Relaxed structures: MgCO3

A uniaxial stress strained MgCO3 along [0001]. Positive strain is tensile. Indices refer to the conventional cell of the ordered crystal (P321). The atoms and the rest of the lattice relaxed, so that the only stress is the imposed one.

MgCO3 (P321), relaxed in r2SCAN (VASP):
{"group": "P321", "cell": {"a": 4.617, "c": 7.614}, "sites": [["C", "1b", 0, 0, 0.5], ["C", "2d", "1/3", "2/3", 0.8261], ["Mg", "1a", 0, 0, 0], ["Mg", "2d", "1/3", "2/3", 0.3366], ["O", "3f", 0, 0.7208, 0.5], ["O", "6g", 0.0554, 0.3862, 0.8265]]}

MgCO3 (P321), relaxed in PBEsol (VASP):
{"group": "P321", "cell": {"a": 4.631, "c": 7.609}, "sites": [["C", "1b", 0, 0, 0.5], ["C", "2d", "1/3", "2/3", 0.8262], ["Mg", "1a", 0, 0, 0], ["Mg", "2d", "1/3", "2/3", 0.3365], ["O", "3f", 0, 0.721, 0.5], ["O", "6g", 0.0556, 0.3862, 0.8267]]}

MgCO3 (P321), relaxed in MS0 (VASP):
{"group": "P321", "cell": {"a": 4.622, "c": 7.638}, "sites": [["C", "1b", 0, 0, 0.5], ["C", "2d", "1/3", "2/3", 0.8263], ["Mg", "1a", 0, 0, 0], ["Mg", "2d", "1/3", "2/3", 0.3365], ["O", "3f", 0, 0.7212, 0.5], ["O", "6g", 0.0557, 0.3866, 0.8267]]}

MgCO3 (P321), -2% uniaxial strain along [0001], relaxed in r2SCAN (VASP):
{"group": "P321", "cell": {"a": 4.633, "c": 7.462}, "sites": [["C", "1b", 0, 0, 0.5], ["C", "2d", "1/3", "2/3", 0.8256], ["Mg", "1a", 0, 0, 0], ["Mg", "2d", "1/3", "2/3", 0.3368], ["O", "3f", 0, 0.722, 0.5], ["O", "6g", 0.0565, 0.3873, 0.826]]}

MgCO3 (P321), -2% uniaxial strain along [0001], relaxed in PBEsol (VASP):
{"group": "P321", "cell": {"a": 4.648, "c": 7.457}, "sites": [["C", "1b", 0, 0, 0.5], ["C", "2d", "1/3", "2/3", 0.8257], ["Mg", "1a", 0, 0, 0], ["Mg", "2d", "1/3", "2/3", 0.3367], ["O", "3f", 0, 0.7221, 0.5], ["O", "6g", 0.0568, 0.3873, 0.8261]]}

MgCO3 (P321), -2% uniaxial strain along [0001], relaxed in MS0 (VASP):
{"group": "P321", "cell": {"a": 4.639, "c": 7.486}, "sites": [["C", "1b", 0, 0, 0.5], ["C", "2d", "1/3", "2/3", 0.8257], ["Mg", "1a", 0, 0, 0], ["Mg", "2d", "1/3", "2/3", 0.3367], ["O", "3f", 0, 0.7223, 0.5], ["O", "6g", 0.0568, 0.3877, 0.8262]]}

MgCO3 (P321), -1% uniaxial strain along [0001], relaxed in r2SCAN (VASP):
{"group": "P321", "cell": {"a": 4.625, "c": 7.538}, "sites": [["C", "1b", 0, 0, 0.5], ["C", "2d", "1/3", "2/3", 0.8259], ["Mg", "1a", 0, 0, 0], ["Mg", "2d", "1/3", "2/3", 0.3367], ["O", "3f", 0, 0.7214, 0.5], ["O", "6g", 0.0559, 0.3867, 0.8263]]}

MgCO3 (P321), -1% uniaxial strain along [0001], relaxed in PBEsol (VASP):
{"group": "P321", "cell": {"a": 4.639, "c": 7.533}, "sites": [["C", "1b", 0, 0, 0.5], ["C", "2d", "1/3", "2/3", 0.826], ["Mg", "1a", 0, 0, 0], ["Mg", "2d", "1/3", "2/3", 0.3366], ["O", "3f", 0, 0.7216, 0.5], ["O", "6g", 0.0562, 0.3867, 0.8264]]}

MgCO3 (P321), -1% uniaxial strain along [0001], relaxed in MS0 (VASP):
{"group": "P321", "cell": {"a": 4.63, "c": 7.562}, "sites": [["C", "1b", 0, 0, 0.5], ["C", "2d", "1/3", "2/3", 0.826], ["Mg", "1a", 0, 0, 0], ["Mg", "2d", "1/3", "2/3", 0.3366], ["O", "3f", 0, 0.7217, 0.5], ["O", "6g", 0.0563, 0.3871, 0.8264]]}

MgCO3 (P321), +1% uniaxial strain along [0001], relaxed in r2SCAN (VASP):
{"group": "P321", "cell": {"a": 4.609, "c": 7.691}, "sites": [["C", "1b", 0, 0, 0.5], ["C", "2d", "1/3", "2/3", 0.8264], ["Mg", "1a", 0, 0, 0], ["Mg", "2d", "1/3", "2/3", 0.3364], ["O", "3f", 0, 0.7203, 0.5], ["O", "6g", 0.0548, 0.3857, 0.8268]]}

MgCO3 (P321), +1% uniaxial strain along [0001], relaxed in PBEsol (VASP):
{"group": "P321", "cell": {"a": 4.623, "c": 7.685}, "sites": [["C", "1b", 0, 0, 0.5], ["C", "2d", "1/3", "2/3", 0.8265], ["Mg", "1a", 0, 0, 0], ["Mg", "2d", "1/3", "2/3", 0.3363], ["O", "3f", 0, 0.7204, 0.5], ["O", "6g", 0.0551, 0.3857, 0.8269]]}

MgCO3 (P321), +1% uniaxial strain along [0001], relaxed in MS0 (VASP):
{"group": "P321", "cell": {"a": 4.615, "c": 7.715}, "sites": [["C", "1b", 0, 0, 0.5], ["C", "2d", "1/3", "2/3", 0.8266], ["Mg", "1a", 0, 0, 0], ["Mg", "2d", "1/3", "2/3", 0.3363], ["O", "3f", 0, 0.7207, 0.5], ["O", "6g", 0.0552, 0.3861, 0.827]]}

MgCO3 (P321), +2% uniaxial strain along [0001], relaxed in r2SCAN (VASP):
{"group": "P321", "cell": {"a": 4.601, "c": 7.767}, "sites": [["C", "1b", 0, 0, 0.5], ["C", "2d", "1/3", "2/3", 0.8267], ["Mg", "1a", 0, 0, 0], ["Mg", "2d", "1/3", "2/3", 0.3363], ["O", "3f", 0, 0.7198, 0.5], ["O", "6g", 0.0543, 0.3852, 0.827]]}

MgCO3 (P321), +2% uniaxial strain along [0001], relaxed in PBEsol (VASP):
{"group": "P321", "cell": {"a": 4.615, "c": 7.761}, "sites": [["C", "1b", 0, 0, 0.5], ["C", "2d", "1/3", "2/3", 0.8268], ["Mg", "1a", 0, 0, 0], ["Mg", "2d", "1/3", "2/3", 0.3362], ["O", "3f", 0, 0.7199, 0.5], ["O", "6g", 0.0545, 0.3852, 0.8272]]}

MgCO3 (P321), +2% uniaxial strain along [0001], relaxed in MS0 (VASP):
{"group": "P321", "cell": {"a": 4.607, "c": 7.791}, "sites": [["C", "1b", 0, 0, 0.5], ["C", "2d", "1/3", "2/3", 0.8269], ["Mg", "1a", 0, 0, 0], ["Mg", "2d", "1/3", "2/3", 0.3362], ["O", "3f", 0, 0.7202, 0.5], ["O", "6g", 0.0546, 0.3856, 0.8273]]}

MgCO3 (P321), +2% uniaxial strain along [0001], other dimensions held, relaxed in r2SCAN (VASP):
{"group": "P321", "cell": {"a": 4.617, "c": 7.767}, "sites": [["C", "1b", 0, 0, 0.5], ["C", "2d", "1/3", "2/3", 0.8266], ["Mg", "1a", 0, 0, 0], ["Mg", "2d", "1/3", "2/3", 0.3364], ["O", "3f", 0, 0.7206, 0.5], ["O", "6g", 0.055, 0.386, 0.827]]}

MgCO3 (P321), +2% uniaxial strain along [0001], other dimensions held, relaxed in PBEsol (VASP):
{"group": "P321", "cell": {"a": 4.631, "c": 7.761}, "sites": [["C", "1b", 0, 0, 0.5], ["C", "2d", "1/3", "2/3", 0.8267], ["Mg", "1a", 0, 0, 0], ["Mg", "2d", "1/3", "2/3", 0.3363], ["O", "3f", 0, 0.7207, 0.5], ["O", "6g", 0.0553, 0.386, 0.8271]]}

MgCO3 (P321), +2% uniaxial strain along [0001], other dimensions held, relaxed in MS0 (VASP):
{"group": "P321", "cell": {"a": 4.622, "c": 7.791}, "sites": [["C", "1b", 0, 0, 0.5], ["C", "2d", "1/3", "2/3", 0.8268], ["Mg", "1a", 0, 0, 0], ["Mg", "2d", "1/3", "2/3", 0.3363], ["O", "3f", 0, 0.7209, 0.5], ["O", "6g", 0.0553, 0.3864, 0.8272]]}
